Relaxed structures from a DFT study of interstitial F in amorphous In-Zn oxide (In:Zn = 1:5)

They can include metastable forms and reference structures, such as a clean host or a free molecule. Learned potentials proposed many of the starting structures, and made any amorphous part.

A periodic cell (FIn12O78Zn60, charge -1), relaxed in r2SCAN:
151
Lattice="12.1805 0 0 0 12.1805 0 0 0 12.1805" pbc="T T T"
Zn 1.18 11.995 0.23
O 4.928 10.532 0.325
O 9.365 1.451 0.353
O 0.894 1.793 0.741
Zn 4.953 2.703 0.719
Zn 6.704 10.885 0.895
O 8.687 7.163 1.033
Zn 8.985 9.115 1.001
Zn 7.609 1.183 1.083
O 11.134 3.868 1.238
In 1.167 4.14 1.167
O 1.05 6.266 1.203
Zn 10.659 6.928 1.245
O 4.255 0.948 1.27
Zn 2.957 6.634 1.323
In 11.046 1.696 1.367
O 11.036 8.951 1.442
O 3.302 3.581 1.547
Zn 7.699 4.464 1.464
O 6.679 2.751 1.625
O 4.085 8.199 1.558
O 1.78 10.823 1.635
O 6.091 5.672 1.743
Zn 0.904 9.05 1.66
Zn 3.621 10.133 1.675
Zn 2.646 1.752 2.023
O 7.293 9.34 1.994
Zn 7.021 7.358 2.165
O 9.563 11.463 2.638
O 6.838 12.118 2.568
Zn 4.6 4.664 2.712
Zn 4.977 0.174 3.054
Zn 10.471 4.317 3.12
O 10.803 6.298 3.076
Zn 10.797 10.041 3.139
O 8.504 4.141 3.243
O 0.956 4.248 3.282
O 3.325 5.961 3.308
Zn 0.615 6.274 3.277
O 1.618 8.121 3.259
O 10.965 1.904 3.401
Zn 7.085 2.538 3.508
Zn 3.709 7.89 3.503
O 3.879 10.752 3.5
Zn 1.912 11.259 3.585
O 1.959 1.097 3.674
In 7.939 10.549 3.663
Zn 9.662 0.637 4.054
O 5.676 3.828 4.111
O 7.435 6.946 4.066
O 0.225 10.371 4.113
Zn 9.433 7.124 4.174
O 9.472 9.083 4.3
Zn 7.166 5.09 4.448
In 0.522 2.609 4.456
O 8.015 1.62 4.918
O 4.847 0.575 5.028
Zn 2.502 5.173 4.958
O 4.578 8.365 5.105
O 10.969 3.959 5.156
In 1.017 8.557 5.21
O 0.86 6.33 5.341
Zn 6.537 8.15 5.288
O 6.753 10.153 5.302
Zn 4.737 10.47 5.281
O 2.638 3.176 5.594
O 10.028 11.734 5.567
In 2.844 0.933 5.723
Zn 4.638 3.592 5.702
O 2.1 11.096 5.848
In 9.27 3.04 5.874
In 12.082 11.444 5.959
O 0.522 1.311 6.066
O 9.823 6.846 6.136
Zn 6.393 0.928 6.154
O 7.759 4.446 6.245
O 4.02 5.386 6.332
Zn 9.858 8.965 6.256
In 11.49 5.471 6.534
O 11.794 9.241 6.579
Zn 4.049 7.337 6.655
O 2.271 8.227 6.911
O 5.518 2.507 7.077
O 6.895 7.597 7.101
Zn 6.944 10.235 7.349
O 4.743 10.388 7.33
Zn 2.851 10.084 7.394
O 9.987 1.976 7.497
In 8.333 6.155 7.501
In 9.358 12.032 7.542
Zn 2.324 3.289 7.596
O 7.249 0.073 7.658
Zn 11.962 2.08 7.717
O 0.521 3.953 7.741
O 8.941 9.893 7.67
O 2.866 1.266 7.808
Zn 6.995 3.468 7.818
F 9.763 4.636 7.936
O 11.429 11.617 8.006
Zn 4.737 5.103 8.197
Zn 1.176 7.378 8.176
O 11.694 6.427 8.376
Zn 12.015 9.796 8.45
O 4.436 6.995 8.575
Zn 4.531 1.823 8.672
O 6.66 5.196 8.825
O 1.662 10.38 8.897
O 3.666 3.687 8.979
Zn 2.015 0.167 9.164
In 6.33 7.658 9.16
O 6.765 9.695 9.337
Zn 5 10.588 9.309
O 0.498 1.376 9.432
O 7.624 2.553 9.418
Zn 9.585 2.443 9.45
Zn 0.267 4.827 9.519
O 8.593 7.231 9.519
Zn 8.845 9.455 9.613
O 9.371 0.391 9.703
Zn 7.129 0.602 9.738
Zn 10.569 7.168 9.749
O 5.105 0.363 9.819
O 1.602 6.574 9.845
O 10.96 9.054 9.815
Zn 11.34 0.012 9.871
Zn 3.352 7.299 10.146
O 10.992 3.461 10.316
O 3.972 9.145 10.354
Zn 6.967 4.002 10.507
Zn 3.312 4.339 10.797
Zn 2.226 9.924 10.751
Zn 0.464 2.451 10.96
O 2.538 11.903 11.033
O 1.422 4.096 11.199
O 6.272 7.308 11.284
O 5.233 3.864 11.39
Zn 8.205 6.696 11.407
O 10.977 6.368 11.525
Zn 0.73 6.951 11.537
O 9.156 9.991 11.515
Zn 9.207 11.921 11.599
Zn 4.395 0.035 11.65
O 7.159 0.045 11.723
O 3.585 6.115 11.711
Zn 11.293 9.706 11.652
O 11.564 11.684 11.716
Zn 10.238 4.476 11.772
O 8.274 4.727 11.784
O 1.023 8.877 11.852
Zn 5.05 8.671 11.982
Zn 5.433 5.728 12.115

A periodic cell (FIn12O78Zn60, charge -1), relaxed in HSE06:
151
Lattice="12.1805 0 0 0 12.1805 0 0 0 12.1805" pbc="T T T"
Zn 1.159 11.989 0.233
O 4.919 10.531 0.326
O 9.388 1.424 0.391
O 0.873 1.793 0.744
Zn 4.955 2.713 0.739
Zn 6.69 10.888 0.895
O 8.697 7.165 1.023
Zn 8.99 9.117 0.994
Zn 7.617 1.165 1.091
O 11.132 3.889 1.232
In 1.164 4.149 1.163
O 1.05 6.262 1.201
Zn 10.665 6.938 1.246
O 4.246 0.956 1.268
Zn 2.95 6.639 1.321
In 11.046 1.751 1.387
Zn 7.687 4.457 1.46
O 11.035 8.956 1.451
O 6.689 2.736 1.629
O 3.295 3.593 1.554
O 4.067 8.203 1.564
O 1.775 10.825 1.642
O 6.086 5.673 1.742
Zn 0.894 9.059 1.662
Zn 3.619 10.139 1.684
Zn 2.639 1.763 2.018
O 7.296 9.332 1.982
Zn 7.05 7.344 2.168
O 6.827 12.098 2.568
Zn 4.597 4.681 2.728
O 9.535 11.436 2.661
Zn 4.972 0.175 3.058
Zn 10.484 4.339 3.129
O 10.811 6.311 3.082
O 8.513 4.148 3.237
Zn 10.787 10.035 3.161
O 0.918 4.225 3.264
O 3.3 5.955 3.319
Zn 0.626 6.264 3.28
O 1.605 8.123 3.274
O 10.966 1.898 3.411
Zn 7.091 2.565 3.513
Zn 3.691 7.883 3.508
O 3.877 10.754 3.509
In 7.919 10.523 3.648
Zn 1.908 11.264 3.59
O 1.962 1.105 3.676
Zn 9.659 0.62 4.049
O 5.682 3.847 4.119
O 7.445 6.943 4.069
O 0.223 10.367 4.123
Zn 9.444 7.127 4.193
O 9.459 9.081 4.315
In 0.521 2.6 4.449
Zn 7.189 5.088 4.458
O 8.025 1.629 4.91
O 4.84 0.605 5.024
Zn 2.505 5.179 4.991
O 4.588 8.348 5.099
O 10.968 3.957 5.169
In 0.996 8.545 5.21
Zn 6.543 8.142 5.296
O 6.755 10.147 5.295
Zn 4.741 10.45 5.278
O 0.851 6.321 5.35
O 2.648 3.178 5.592
O 10.049 11.753 5.579
In 2.845 0.941 5.719
Zn 4.645 3.588 5.706
O 2.091 11.122 5.843
In 9.28 3.026 5.859
In 12.088 11.453 5.955
O 0.525 1.319 6.056
Zn 6.393 0.937 6.151
O 9.827 6.835 6.153
O 7.791 4.435 6.25
O 4.023 5.385 6.342
Zn 9.864 8.971 6.263
In 11.486 5.463 6.536
O 11.799 9.241 6.575
Zn 4.053 7.338 6.658
O 2.266 8.223 6.89
O 5.532 2.516 7.085
O 6.904 7.575 7.104
Zn 6.953 10.252 7.345
O 4.727 10.386 7.322
Zn 2.832 10.085 7.372
O 9.982 1.985 7.489
In 8.334 6.147 7.504
In 9.365 12.039 7.539
O 7.263 0.078 7.647
Zn 2.33 3.282 7.596
Zn 11.959 2.081 7.706
O 0.527 3.951 7.736
O 8.947 9.91 7.67
O 2.871 1.265 7.798
Zn 7.014 3.465 7.823
F 9.752 4.652 7.984
O 11.434 11.632 7.99
Zn 4.741 5.105 8.203
Zn 1.193 7.346 8.158
O 11.705 6.415 8.365
Zn 12.008 9.815 8.442
O 4.452 7 8.577
Zn 4.532 1.82 8.667
O 6.665 5.188 8.82
O 1.66 10.388 8.886
O 3.667 3.69 8.985
Zn 2.005 0.173 9.159
In 6.34 7.655 9.154
O 6.76 9.682 9.316
Zn 4.999 10.578 9.296
O 0.498 1.388 9.428
Zn 9.581 2.444 9.443
O 7.621 2.548 9.429
Zn 0.263 4.817 9.512
O 8.592 7.229 9.514
Zn 8.848 9.447 9.607
O 9.379 0.395 9.696
Zn 10.573 7.164 9.732
O 5.103 0.357 9.823
Zn 7.13 0.6 9.751
O 1.609 6.571 9.838
O 10.967 9.042 9.798
Zn 11.343 0.025 9.856
Zn 3.36 7.295 10.14
O 10.99 3.458 10.319
O 3.959 9.146 10.354
Zn 6.963 3.998 10.507
Zn 2.216 9.93 10.738
Zn 3.312 4.339 10.804
Zn 0.457 2.453 10.964
O 2.518 11.906 11.034
O 1.423 4.091 11.211
O 6.265 7.311 11.271
O 5.234 3.868 11.4
Zn 8.194 6.694 11.404
O 10.982 6.374 11.516
Zn 0.734 6.954 11.529
O 9.165 9.981 11.505
Zn 11.293 9.694 11.636
Zn 9.232 11.918 11.596
Zn 4.368 0.025 11.651
O 7.189 0.034 11.727
O 3.584 6.121 11.713
O 11.566 11.663 11.686
Zn 10.238 4.492 11.759
O 8.27 4.729 11.782
O 1.025 8.876 11.853
Zn 5.026 8.667 11.981
Zn 5.429 5.733 12.113
